Relaxed structures from a DFT study of ZnMe2 adsorbed on bare TiN(100)

They can include metastable forms and reference structures, such as a clean host or a free molecule. Learned potentials proposed many of the starting structures, and made any amorphous part.

A slab (C2H6N52Ti52Zn), relaxed in r2SCAN+rVV10 with the first 52 atoms held:
113
Lattice="10.77 0 0 0 10.77 0 0 0 27" pbc="T T F"
N 0 0 5
Ti 2.071 0.414 5
N 4.142 0.828 5
Ti 6.213 1.243 5
N 8.285 1.657 5
Ti 10.356 2.071 5
N 1.657 2.485 5
Ti 3.728 2.9 5
N 5.799 3.314 5
Ti 7.87 3.728 5
N 9.941 4.142 5
Ti 1.243 4.557 5
N 3.314 4.971 5
Ti 5.385 5.385 5
N 7.456 5.799 5
Ti 9.527 6.213 5
N 0.828 6.628 5
Ti 2.9 7.042 5
N 4.971 7.456 5
Ti 7.042 7.87 5
N 9.113 8.285 5
Ti 0.414 8.699 5
N 2.485 9.113 5
Ti 4.557 9.527 5
N 6.628 9.941 5
Ti 8.699 10.356 5
Ti 0 0 7.112
N 2.071 0.414 7.112
Ti 4.142 0.828 7.112
N 6.213 1.243 7.112
Ti 8.285 1.657 7.112
N 10.356 2.071 7.112
Ti 1.657 2.485 7.112
N 3.728 2.9 7.112
Ti 5.799 3.314 7.112
N 7.87 3.728 7.112
Ti 9.941 4.142 7.112
N 1.243 4.557 7.112
Ti 3.314 4.971 7.112
N 5.385 5.385 7.112
Ti 7.456 5.799 7.112
N 9.527 6.213 7.112
Ti 0.828 6.628 7.112
N 2.9 7.042 7.112
Ti 4.971 7.456 7.112
N 7.042 7.87 7.112
Ti 9.113 8.285 7.112
N 0.414 8.699 7.112
Ti 2.485 9.113 7.112
N 4.557 9.527 7.112
Ti 6.628 9.941 7.112
N 8.699 10.356 7.112
Ti 2.059 0.412 9.229
N 4.14 0.828 9.24
Ti 6.217 1.23 9.226
N 8.285 1.658 9.235
Ti 10.36 2.058 9.229
N 1.657 2.482 9.239
Ti 3.727 2.901 9.219
N 5.797 3.312 9.236
Ti 7.868 3.729 9.215
N 9.943 4.14 9.236
Ti 1.246 4.554 9.216
N 3.314 4.971 9.237
Ti 5.381 5.388 9.217
N 7.455 5.801 9.236
Ti 9.529 6.212 9.214
N 0.83 6.63 9.236
Ti 2.901 7.041 9.219
N 4.971 7.459 9.239
Ti 7.038 7.883 9.229
N 9.113 8.283 9.235
Ti 0.41 8.711 9.226
N 2.488 9.114 9.24
Ti 4.569 9.529 9.229
Ti 8.699 10.356 9.248
N 6.63 9.943 9.251
N 10.768 10.769 9.251
Ti 4.138 0.832 11.23
Ti 8.275 1.716 11.22
Ti 1.654 2.488 11.231
Ti 5.79 3.314 11.226
Ti 9.948 4.152 11.226
Ti 3.314 4.971 11.228
Ti 7.45 5.79 11.226
Ti 0.837 6.628 11.226
Ti 4.973 7.453 11.231
Ti 9.123 8.225 11.22
Ti 2.489 9.11 11.23
Ti 6.61 9.943 11.298
Ti 0.017 10.768 11.298
N 2.076 0.417 11.38
N 6.209 1.257 11.371
N 10.353 2.085 11.373
N 3.727 2.903 11.378
N 7.868 3.733 11.38
N 1.246 4.556 11.38
N 5.382 5.385 11.38
N 9.53 6.208 11.38
N 2.901 7.038 11.378
N 7.045 7.857 11.373
N 0.419 8.684 11.371
N 4.552 9.524 11.38
N 8.699 10.356 11.354
Zn 8.7 10.355 13.425
H 0.645 0.128 13.48
H 5.985 9.813 13.481
C 6.868 10.018 14.105
C 10.532 10.69 14.104
H 6.586 0.115 14.709
H 0.045 9.82 14.704
H 10.463 0.781 14.776
H 6.937 9.154 14.774

A slab (C2H6N52Ti52Zn), relaxed in r2SCAN+rVV10 with the first 52 atoms held:
113
Lattice="10.77 0 0 0 10.77 0 0 0 27" pbc="T T F"
N 0 0 5
Ti 2.071 0.414 5
N 4.142 0.828 5
Ti 6.213 1.243 5
N 8.285 1.657 5
Ti 10.356 2.071 5
N 1.657 2.485 5
Ti 3.728 2.9 5
N 5.799 3.314 5
Ti 7.87 3.728 5
N 9.941 4.142 5
Ti 1.243 4.557 5
N 3.314 4.971 5
Ti 5.385 5.385 5
N 7.456 5.799 5
Ti 9.527 6.213 5
N 0.828 6.628 5
Ti 2.9 7.042 5
N 4.971 7.456 5
Ti 7.042 7.87 5
N 9.113 8.285 5
Ti 0.414 8.699 5
N 2.485 9.113 5
Ti 4.557 9.527 5
N 6.628 9.941 5
Ti 8.699 10.356 5
Ti 0 0 7.112
N 2.071 0.414 7.112
Ti 4.142 0.828 7.112
N 6.213 1.243 7.112
Ti 8.285 1.657 7.112
N 10.356 2.071 7.112
Ti 1.657 2.485 7.112
N 3.728 2.9 7.112
Ti 5.799 3.314 7.112
N 7.87 3.728 7.112
Ti 9.941 4.142 7.112
N 1.243 4.557 7.112
Ti 3.314 4.971 7.112
N 5.385 5.385 7.112
Ti 7.456 5.799 7.112
N 9.527 6.213 7.112
Ti 0.828 6.628 7.112
N 2.9 7.042 7.112
Ti 4.971 7.456 7.112
N 7.042 7.87 7.112
Ti 9.113 8.285 7.112
N 0.414 8.699 7.112
Ti 2.485 9.113 7.112
N 4.557 9.527 7.112
Ti 6.628 9.941 7.112
N 8.699 10.356 7.112
Ti 2.067 0.416 9.218
N 4.14 0.83 9.234
Ti 6.216 1.234 9.221
N 8.285 1.653 9.244
Ti 10.354 2.065 9.22
N 1.655 2.484 9.236
Ti 3.726 2.905 9.216
N 5.8 3.314 9.237
Ti 7.87 3.727 9.219
N 9.941 4.143 9.237
Ti 1.245 4.553 9.217
N 3.316 4.972 9.236
Ti 5.385 5.391 9.216
N 7.456 5.803 9.242
Ti 9.525 6.224 9.225
N 0.831 6.627 9.234
Ti 2.902 7.039 9.216
N 4.976 7.46 9.241
N 9.113 8.283 9.24
Ti 0.401 8.697 9.22
N 2.486 9.113 9.237
Ti 4.571 9.528 9.223
N 6.627 9.943 9.24
N 10.765 10.766 9.243
Ti 7.054 7.889 9.253
Ti 8.687 10.338 9.264
Ti 0.023 0.004 11.233
Ti 4.122 0.841 11.222
Ti 8.286 1.683 11.233
Ti 1.652 2.49 11.227
Ti 5.797 3.313 11.224
Ti 9.943 4.146 11.226
Ti 3.318 4.969 11.227
Ti 7.45 5.791 11.233
Ti 0.849 6.621 11.221
Ti 4.971 7.451 11.232
Ti 2.489 9.111 11.222
N 6.201 1.26 11.349
Ti 9.15 8.239 11.279
N 0.432 8.695 11.349
Ti 6.572 9.964 11.278
N 2.067 0.416 11.383
N 10.358 2.074 11.381
N 3.725 2.904 11.378
N 7.869 3.727 11.386
N 1.247 4.554 11.377
N 5.383 5.385 11.379
N 9.538 6.197 11.367
N 2.903 7.039 11.379
N 7.037 7.86 11.4
N 4.54 9.529 11.366
N 8.704 10.366 11.433
H 9.817 7.443 13.498
Zn 8.187 9.589 13.465
H 5.581 10.264 13.506
C 9.595 8.354 14.065
C 6.509 10.422 14.067
H 6.616 0.729 14.208
H 10.544 8.871 14.222
H 9.223 8.007 15.035
H 6.337 9.958 15.044

A slab (C2H6N52Ti52Zn), relaxed in r2SCAN+rVV10 with the first 52 atoms held:
113
Lattice="10.77 0 0 0 10.77 0 0 0 27" pbc="T T F"
N 0 0 5
Ti 2.071 0.414 5
N 4.142 0.828 5
Ti 6.213 1.243 5
N 8.285 1.657 5
Ti 10.356 2.071 5
N 1.657 2.485 5
Ti 3.728 2.9 5
N 5.799 3.314 5
Ti 7.87 3.728 5
N 9.941 4.142 5
Ti 1.243 4.557 5
N 3.314 4.971 5
Ti 5.385 5.385 5
N 7.456 5.799 5
Ti 9.527 6.213 5
N 0.828 6.628 5
Ti 2.9 7.042 5
N 4.971 7.456 5
Ti 7.042 7.87 5
N 9.113 8.285 5
Ti 0.414 8.699 5
N 2.485 9.113 5
Ti 4.557 9.527 5
N 6.628 9.941 5
Ti 8.699 10.356 5
Ti 0 0 7.112
N 2.071 0.414 7.112
Ti 4.142 0.828 7.112
N 6.213 1.243 7.112
Ti 8.285 1.657 7.112
N 10.356 2.071 7.112
Ti 1.657 2.485 7.112
N 3.728 2.9 7.112
Ti 5.799 3.314 7.112
N 7.87 3.728 7.112
Ti 9.941 4.142 7.112
N 1.243 4.557 7.112
Ti 3.314 4.971 7.112
N 5.385 5.385 7.112
Ti 7.456 5.799 7.112
N 9.527 6.213 7.112
Ti 0.828 6.628 7.112
N 2.9 7.042 7.112
Ti 4.971 7.456 7.112
N 7.042 7.87 7.112
Ti 9.113 8.285 7.112
N 0.414 8.699 7.112
Ti 2.485 9.113 7.112
N 4.557 9.527 7.112
Ti 6.628 9.941 7.112
N 8.699 10.356 7.112
N 0.002 0 9.235
Ti 2.073 0.416 9.214
N 4.145 0.83 9.236
Ti 6.226 1.246 9.229
Ti 10.344 2.067 9.227
N 1.655 2.487 9.236
Ti 3.731 2.903 9.217
N 5.802 3.314 9.239
Ti 7.872 3.716 9.229
N 9.941 4.145 9.24
Ti 1.244 4.558 9.219
N 3.314 4.971 9.237
Ti 5.384 5.384 9.22
N 7.457 5.797 9.24
Ti 9.525 6.225 9.229
N 0.826 6.627 9.239
Ti 2.897 7.038 9.217
N 4.973 7.454 9.236
Ti 7.054 7.874 9.227
Ti 0.401 8.695 9.229
N 2.483 9.112 9.236
Ti 4.555 9.525 9.214
N 6.626 9.942 9.235
Ti 8.699 10.356 9.248
N 8.286 1.655 9.251
N 9.112 8.287 9.25
Ti 0.059 0.009 11.22
Ti 4.133 0.835 11.226
Ti 1.657 2.494 11.226
Ti 5.796 3.311 11.23
Ti 9.945 4.146 11.23
Ti 3.314 4.971 11.228
Ti 7.453 5.796 11.23
Ti 0.831 6.63 11.23
Ti 4.971 7.447 11.226
Ti 2.495 9.107 11.226
Ti 6.569 9.932 11.22
Ti 8.286 1.674 11.298
Ti 9.112 8.267 11.297
N 2.076 0.416 11.38
N 6.199 1.24 11.371
N 10.37 2.076 11.373
N 3.728 2.903 11.38
N 7.867 3.733 11.38
N 1.246 4.558 11.378
N 5.381 5.384 11.378
N 9.53 6.208 11.38
N 2.9 7.039 11.38
N 7.028 7.866 11.373
N 0.428 8.702 11.371
N 4.552 9.525 11.38
N 8.699 10.356 11.354
Zn 8.701 10.358 13.425
H 8.148 2.303 13.479
H 9.254 7.647 13.481
C 8.293 1.407 14.101
C 9.11 8.542 14.106
H 7.375 1.328 14.692
H 10.029 8.621 14.694
H 9.105 1.676 14.784
H 8.299 8.271 14.789

A slab (C2H6N52Ti52Zn), relaxed in rev-vdW-DF2 with the first 52 atoms held:
113
Lattice="10.7851 0 0 0 10.7851 0 0 0 27.0378" pbc="T T F"
N 0 0 5.007
Ti 2.074 0.415 5.007
N 4.148 0.829 5.007
Ti 6.222 1.245 5.007
N 8.297 1.659 5.007
Ti 10.37 2.074 5.007
N 1.659 2.489 5.007
Ti 3.733 2.904 5.007
N 5.807 3.319 5.007
Ti 7.881 3.733 5.007
N 9.955 4.148 5.007
Ti 1.245 4.563 5.007
N 3.319 4.978 5.007
Ti 5.393 5.393 5.007
N 7.466 5.807 5.007
Ti 9.54 6.222 5.007
N 0.829 6.637 5.007
Ti 2.904 7.052 5.007
N 4.978 7.466 5.007
Ti 7.052 7.881 5.007
N 9.126 8.297 5.007
Ti 0.415 8.711 5.007
N 2.489 9.126 5.007
Ti 4.563 9.54 5.007
N 6.637 9.955 5.007
Ti 8.711 10.37 5.007
Ti 0 0 7.122
N 2.074 0.415 7.122
Ti 4.148 0.829 7.122
N 6.222 1.245 7.122
Ti 8.297 1.659 7.122
N 10.37 2.074 7.122
Ti 1.659 2.489 7.122
N 3.733 2.904 7.122
Ti 5.807 3.319 7.122
N 7.881 3.733 7.122
Ti 9.955 4.148 7.122
N 1.245 4.563 7.122
Ti 3.319 4.978 7.122
N 5.393 5.393 7.122
Ti 7.466 5.807 7.122
N 9.54 6.222 7.122
Ti 0.829 6.637 7.122
N 2.904 7.052 7.122
Ti 4.978 7.466 7.122
N 7.052 7.881 7.122
Ti 9.126 8.297 7.122
N 0.415 8.711 7.122
Ti 2.489 9.126 7.122
N 4.563 9.54 7.122
Ti 6.637 9.955 7.122
N 8.711 10.37 7.122
Ti 2.063 0.411 9.235
Ti 6.225 1.247 9.226
Ti 10.373 2.062 9.238
Ti 3.734 2.905 9.229
Ti 7.88 3.732 9.229
Ti 1.242 4.575 9.238
Ti 5.39 5.389 9.226
Ti 9.552 6.226 9.235
Ti 2.892 7.049 9.238
N 4.976 7.465 9.25
Ti 7.05 7.88 9.224
N 9.124 8.296 9.248
N 2.491 9.126 9.248
Ti 4.565 9.542 9.224
N 6.639 9.957 9.25
Ti 8.723 10.374 9.238
N 4.146 0.831 9.25
N 8.299 1.659 9.252
N 1.658 2.491 9.254
N 5.807 3.318 9.251
N 9.956 4.146 9.254
N 3.316 4.978 9.252
N 7.469 5.806 9.25
N 0.828 6.639 9.26
Ti 0.415 8.711 9.257
N 0.001 10.783 9.26
Ti 4.148 0.838 11.241
Ti 8.293 1.657 11.244
Ti 1.662 2.492 11.244
Ti 5.807 3.318 11.243
Ti 9.952 4.144 11.244
Ti 3.321 4.979 11.245
Ti 7.467 5.799 11.241
Ti 4.986 7.461 11.241
Ti 9.072 8.287 11.235
Ti 2.543 9.135 11.235
Ti 6.629 9.961 11.241
Ti 0.002 0.011 11.304
Ti 0.828 6.625 11.303
N 2.087 0.42 11.387
N 6.222 1.247 11.394
N 10.368 2.078 11.394
N 3.737 2.905 11.393
N 7.878 3.732 11.393
N 1.247 4.559 11.394
N 5.393 5.39 11.394
N 9.528 6.217 11.387
N 2.916 7.054 11.387
N 7.048 7.879 11.394
N 0.415 8.711 11.377
N 4.567 9.543 11.394
N 8.698 10.368 11.387
H 10.665 0.648 13.501
H 0.943 5.988 13.501
Zn 0.416 8.71 13.507
C 0.789 6.866 14.159
C 0.044 10.556 14.158
H 0.891 0.057 14.804
H 10.734 6.584 14.814
H 1.699 6.922 14.779
H 9.926 10.497 14.787

A slab (C2H6N52Ti52Zn), relaxed in vdW-DF2 with the first 52 atoms held:
113
Lattice="11.0371 0 0 0 11.0371 0 0 0 27.6696" pbc="T T F"
N 0 0 5.124
Ti 2.122 0.424 5.124
N 4.245 0.849 5.124
Ti 6.367 1.274 5.124
N 8.491 1.698 5.124
Ti 10.613 2.122 5.124
N 1.698 2.547 5.124
Ti 3.821 2.972 5.124
N 5.943 3.396 5.124
Ti 8.065 3.821 5.124
N 10.188 4.245 5.124
Ti 1.274 4.67 5.124
N 3.396 5.094 5.124
Ti 5.519 5.519 5.124
N 7.641 5.943 5.124
Ti 9.763 6.367 5.124
N 0.849 6.792 5.124
Ti 2.972 7.217 5.124
N 5.094 7.641 5.124
Ti 7.217 8.065 5.124
N 9.339 8.491 5.124
Ti 0.424 8.915 5.124
N 2.547 9.339 5.124
Ti 4.67 9.763 5.124
N 6.792 10.188 5.124
Ti 8.915 10.613 5.124
Ti 0 0 7.288
N 2.122 0.424 7.288
Ti 4.245 0.849 7.288
N 6.367 1.274 7.288
Ti 8.491 1.698 7.288
N 10.613 2.122 7.288
Ti 1.698 2.547 7.288
N 3.821 2.972 7.288
Ti 5.943 3.396 7.288
N 8.065 3.821 7.288
Ti 10.188 4.245 7.288
N 1.274 4.67 7.288
Ti 3.396 5.094 7.288
N 5.519 5.519 7.288
Ti 7.641 5.943 7.288
N 9.763 6.367 7.288
Ti 0.849 6.792 7.288
N 2.972 7.217 7.288
Ti 5.094 7.641 7.288
N 7.217 8.065 7.288
Ti 9.339 8.491 7.288
N 0.424 8.915 7.288
Ti 2.547 9.339 7.288
N 4.67 9.763 7.288
Ti 6.792 10.188 7.288
N 8.915 10.613 7.288
Ti 6.368 1.275 9.447
Ti 3.821 2.971 9.448
Ti 8.065 3.82 9.448
Ti 5.518 5.517 9.447
Ti 7.217 8.065 9.446
Ti 4.67 9.764 9.446
N 0 -0.001 9.478
Ti 2.117 0.423 9.452
N 4.244 0.849 9.48
N 8.49 1.698 9.479
Ti 10.614 2.118 9.452
N 1.698 2.548 9.48
N 5.943 3.396 9.479
N 10.188 4.244 9.48
Ti 1.272 4.674 9.452
N 3.396 5.094 9.479
N 7.642 5.943 9.48
Ti 9.769 6.369 9.452
N 0.849 6.793 9.478
Ti 2.967 7.215 9.452
N 5.094 7.641 9.48
N 9.339 8.49 9.478
Ti 0.424 8.914 9.465
N 2.547 9.339 9.478
N 6.792 10.188 9.48
Ti 8.919 10.614 9.452
Ti 0 0.005 11.527
Ti 4.245 0.852 11.515
Ti 8.488 1.697 11.514
Ti 1.7 2.55 11.514
Ti 5.943 3.396 11.515
Ti 10.186 4.242 11.514
Ti 3.398 5.095 11.514
Ti 7.642 5.94 11.515
Ti 0.849 6.786 11.527
Ti 5.099 7.639 11.515
Ti 9.323 8.489 11.51
Ti 2.563 9.34 11.51
Ti 6.787 10.19 11.515
N 10.611 2.124 11.648
N 1.275 4.668 11.648
N 2.976 7.217 11.643
N 8.91 10.612 11.644
N 2.127 0.427 11.651
N 6.367 1.274 11.652
N 3.821 2.972 11.651
N 8.065 3.82 11.651
N 5.519 5.518 11.652
N 9.76 6.365 11.651
N 7.217 8.066 11.653
N 0.424 8.914 11.677
N 4.669 9.763 11.653
H 0.25 0.42 14.166
H 0.617 6.35 14.162
H 2.2 7.019 14.612
H 9.7 10.791 14.604
Zn 0.43 8.904 14.653
C 1.129 7.056 14.827
C 10.768 10.752 14.826
H 10.921 0.073 15.848
H 0.969 6.697 15.847
